Relaxed structures from a DFT study of H2O adsorbed on GaAs(100)-(2×2), ending in As-S pairs

They can include metastable forms and reference structures, such as a clean host or a free molecule. Learned potentials proposed many of the starting structures, and made any amorphous part.

A slab (As36Ga32H6OS4), relaxed in r2SCAN+rVV10 with the first 36 atoms held:
79
Lattice="11.2952 0 0 0 11.2952 0 0 0 30" pbc="T T F"
H 3.928 4 5
H 10.191 4.471 5
H 9.575 9.648 5
H 4.544 10.119 5
As 6.583 0.917 6.046
As 1.889 1.906 6.046
As 0.935 6.565 6.046
As 7.536 7.554 6.046
As 3.643 3.648 6.442
As 10.476 4.823 6.442
As 9.291 9.296 6.442
As 4.828 10.471 6.442
Ga 2.82 0.202 7.57
Ga 5.652 2.622 7.57
Ga 0.201 2.829 7.589
Ga 2.623 5.642 7.589
Ga 8.467 5.849 7.57
Ga 0.004 8.27 7.57
Ga 5.848 8.477 7.589
Ga 8.271 11.29 7.589
As 9.883 1.412 8.9
As 7.059 4.236 8.859
As 4.236 7.059 8.9
As 1.412 9.883 8.859
As 4.236 1.412 9.121
As 9.883 7.059 9.121
As 1.412 4.236 9.159
As 7.059 9.883 9.159
Ga 0 0 10.432
Ga 5.648 0 10.432
Ga 2.824 2.824 10.432
Ga 8.471 2.824 10.432
Ga 0 5.648 10.432
Ga 5.648 5.648 10.432
Ga 2.824 8.471 10.432
Ga 8.471 8.471 10.432
As 1.453 1.36 11.845
As 7.018 1.464 11.844
As 4.302 4.179 11.843
As 9.817 4.293 11.843
As 7.104 7.006 11.847
As 1.368 7.112 11.845
As 9.948 9.826 11.845
As 4.171 9.939 11.839
Ga 8.493 -0.001 13.091
Ga 11.267 2.822 13.088
Ga 2.847 5.647 13.085
Ga 5.63 8.477 13.086
Ga 5.662 2.832 13.423
Ga 8.457 5.634 13.428
Ga 0.016 8.482 13.428
Ga 2.812 11.284 13.418
As 9.877 1.414 14.434
As 1.413 4.232 14.392
As 4.236 7.065 14.423
As 7.051 9.893 14.4
As 4.238 1.404 14.895
As 7.062 4.23 14.946
As 9.883 7.058 14.91
As 1.416 9.885 14.941
Ga 2.593 2.912 16.036
Ga 8.247 8.599 16.049
Ga 11.18 0.226 16.076
Ga 8.579 2.584 16.096
Ga 0.232 5.526 16.051
Ga 5.554 5.896 16.062
Ga 2.942 8.244 16.077
Ga 5.873 11.198 16.071
S 10.442 3.687 17.232
S 3.682 4.79 17.192
S 4.787 9.343 17.234
S 9.348 10.419 17.223
As 7.674 0.767 17.594
As 0.801 2.04 17.575
As 2.031 6.429 17.577
As 6.445 7.701 17.575
O 4.996 2.02 18.311
H 4.68 2.925 18.451
H 5.063 1.637 19.191

A slab (As36Ga32H6OS4), relaxed in r2SCAN+rVV10 with the first 36 atoms held:
79
Lattice="11.2952 0 0 0 11.2952 0 0 0 30" pbc="T T F"
H 3.928 4 5
H 10.191 4.471 5
H 9.575 9.648 5
H 4.544 10.119 5
As 6.583 0.917 6.046
As 1.889 1.906 6.046
As 0.935 6.565 6.046
As 7.536 7.554 6.046
As 3.643 3.648 6.442
As 10.476 4.823 6.442
As 9.291 9.296 6.442
As 4.828 10.471 6.442
Ga 2.82 0.202 7.57
Ga 5.652 2.622 7.57
Ga 0.201 2.829 7.589
Ga 2.623 5.642 7.589
Ga 8.467 5.849 7.57
Ga 0.004 8.27 7.57
Ga 5.848 8.477 7.589
Ga 8.271 11.29 7.589
As 9.883 1.412 8.9
As 7.059 4.236 8.859
As 4.236 7.059 8.9
As 1.412 9.883 8.859
As 4.236 1.412 9.121
As 9.883 7.059 9.121
As 1.412 4.236 9.159
As 7.059 9.883 9.159
Ga 0 0 10.432
Ga 5.648 0 10.432
Ga 2.824 2.824 10.432
Ga 8.471 2.824 10.432
Ga 0 5.648 10.432
Ga 5.648 5.648 10.432
Ga 2.824 8.471 10.432
Ga 8.471 8.471 10.432
As 1.456 1.359 11.845
As 7.016 1.462 11.845
As 4.301 4.179 11.839
As 9.818 4.294 11.843
As 7.103 7.009 11.845
As 1.367 7.113 11.846
As 9.949 9.825 11.842
As 4.171 9.94 11.845
Ga 11.271 2.824 13.085
Ga 2.854 5.653 13.085
Ga 5.623 8.469 13.091
Ga 8.493 11.29 13.087
Ga 5.665 2.84 13.42
Ga 8.453 5.635 13.425
Ga 0.014 8.484 13.427
Ga 2.808 11.285 13.427
As 9.881 1.411 14.425
As 1.419 4.235 14.387
As 4.246 7.051 14.435
As 7.063 9.877 14.4
As 4.238 1.416 14.904
As 7.052 4.239 14.936
As 9.879 7.062 14.91
As 1.411 9.883 14.945
Ga 0.25 5.554 16.034
Ga 11.177 0.231 16.076
Ga 8.561 2.589 16.06
Ga 2.598 2.943 16.051
Ga 5.551 5.877 16.098
Ga 2.951 8.247 16.074
Ga 8.233 8.579 16.072
Ga 5.874 11.178 16.05
S 10.45 3.687 17.188
S 3.687 4.779 17.235
S 4.778 9.359 17.222
S 9.328 10.432 17.232
As 7.676 0.785 17.575
As 0.798 2.042 17.576
As 2.039 6.432 17.574
As 6.429 7.689 17.595
O 7.779 5.141 18.325
H 8.669 4.769 18.419
H 7.441 5.223 19.222

A slab (As36Ga32H6OS4), relaxed in r2SCAN+rVV10 with the first 36 atoms held:
79
Lattice="11.2952 0 0 0 11.2952 0 0 0 30" pbc="T T F"
H 3.928 4 5
H 10.191 4.471 5
H 9.575 9.648 5
H 4.544 10.119 5
As 6.583 0.917 6.046
As 1.889 1.906 6.046
As 0.935 6.565 6.046
As 7.536 7.554 6.046
As 3.643 3.648 6.442
As 10.476 4.823 6.442
As 9.291 9.296 6.442
As 4.828 10.471 6.442
Ga 2.82 0.202 7.57
Ga 5.652 2.622 7.57
Ga 0.201 2.829 7.589
Ga 2.623 5.642 7.589
Ga 8.467 5.849 7.57
Ga 0.004 8.27 7.57
Ga 5.848 8.477 7.589
Ga 8.271 11.29 7.589
As 9.883 1.412 8.9
As 7.059 4.236 8.859
As 4.236 7.059 8.9
As 1.412 9.883 8.859
As 4.236 1.412 9.121
As 9.883 7.059 9.121
As 1.412 4.236 9.159
As 7.059 9.883 9.159
Ga 0 0 10.432
Ga 5.648 0 10.432
Ga 2.824 2.824 10.432
Ga 8.471 2.824 10.432
Ga 0 5.648 10.432
Ga 5.648 5.648 10.432
Ga 2.824 8.471 10.432
Ga 8.471 8.471 10.432
As 1.456 1.359 11.845
As 7.014 1.465 11.847
As 4.302 4.178 11.843
As 9.817 4.293 11.843
As 7.101 7.008 11.845
As 1.371 7.111 11.845
As 9.948 9.828 11.839
As 4.171 9.941 11.845
Ga 11.272 2.824 13.085
Ga 2.852 5.649 13.088
Ga 5.626 8.473 13.091
Ga 8.489 11.29 13.086
Ga 5.662 2.837 13.428
Ga 8.457 5.639 13.423
Ga 0.012 8.482 13.418
Ga 2.808 11.285 13.428
As 9.883 1.407 14.423
As 1.411 4.239 14.392
As 4.242 7.057 14.434
As 7.069 9.873 14.4
As 4.236 1.413 14.91
As 7.057 4.241 14.946
As 9.881 7.067 14.894
As 1.408 9.882 14.941
Ga 0.231 5.56 16.036
Ga 5.873 11.167 16.049
Ga 11.178 0.228 16.077
Ga 8.565 2.575 16.062
Ga 2.592 2.945 16.051
Ga 5.541 5.886 16.096
Ga 2.939 8.245 16.077
Ga 8.246 8.568 16.07
S 10.437 3.682 17.193
S 3.677 4.784 17.232
S 4.772 9.347 17.224
S 9.333 10.423 17.234
As 7.675 0.77 17.575
As 0.793 2.043 17.577
As 2.023 6.431 17.575
As 6.447 7.704 17.594
O 9.15 6.467 18.312
H 9.458 5.562 18.462
H 9.088 6.862 19.188

A slab (As36Ga32H6OS4), relaxed in r2SCAN+rVV10 with the first 36 atoms held:
79
Lattice="11.2952 0 0 0 11.2952 0 0 0 30" pbc="T T F"
H 3.928 4 5
H 10.191 4.471 5
H 9.575 9.648 5
H 4.544 10.119 5
As 6.583 0.917 6.046
As 1.889 1.906 6.046
As 0.935 6.565 6.046
As 7.536 7.554 6.046
As 3.643 3.648 6.442
As 10.476 4.823 6.442
As 9.291 9.296 6.442
As 4.828 10.471 6.442
Ga 2.82 0.202 7.57
Ga 5.652 2.622 7.57
Ga 0.201 2.829 7.589
Ga 2.623 5.642 7.589
Ga 8.467 5.849 7.57
Ga 0.004 8.27 7.57
Ga 5.848 8.477 7.589
Ga 8.271 11.29 7.589
As 9.883 1.412 8.9
As 7.059 4.236 8.859
As 4.236 7.059 8.9
As 1.412 9.883 8.859
As 4.236 1.412 9.121
As 9.883 7.059 9.121
As 1.412 4.236 9.159
As 7.059 9.883 9.159
Ga 0 0 10.432
Ga 5.648 0 10.432
Ga 2.824 2.824 10.432
Ga 8.471 2.824 10.432
Ga 0 5.648 10.432
Ga 5.648 5.648 10.432
Ga 2.824 8.471 10.432
Ga 8.471 8.471 10.432
As 1.456 1.359 11.845
As 7.014 1.465 11.846
As 4.302 4.178 11.843
As 9.817 4.293 11.843
As 7.101 7.008 11.845
As 1.371 7.111 11.845
As 9.947 9.827 11.839
As 4.171 9.94 11.846
Ga 11.272 2.824 13.085
Ga 2.852 5.65 13.088
Ga 5.626 8.472 13.091
Ga 8.489 11.29 13.086
Ga 5.662 2.837 13.428
Ga 8.457 5.639 13.423
Ga 0.012 8.482 13.418
Ga 2.807 11.285 13.428
As 9.883 1.406 14.422
As 1.411 4.239 14.392
As 4.241 7.057 14.435
As 7.068 9.873 14.401
As 4.236 1.413 14.91
As 7.056 4.241 14.946
As 9.881 7.067 14.895
As 1.407 9.881 14.941
Ga 0.231 5.559 16.036
Ga 5.872 11.167 16.049
Ga 11.177 0.227 16.077
Ga 8.564 2.575 16.061
Ga 2.592 2.945 16.05
Ga 5.54 5.886 16.097
Ga 2.939 8.245 16.077
Ga 8.245 8.568 16.072
S 10.437 3.68 17.191
S 3.676 4.784 17.232
S 4.771 9.348 17.224
S 9.332 10.424 17.234
As 7.674 0.771 17.575
As 0.793 2.042 17.576
As 2.022 6.431 17.575
As 6.446 7.703 17.596
O 9.101 6.434 18.306
H 9.418 5.529 18.438
H 9.023 6.805 19.191
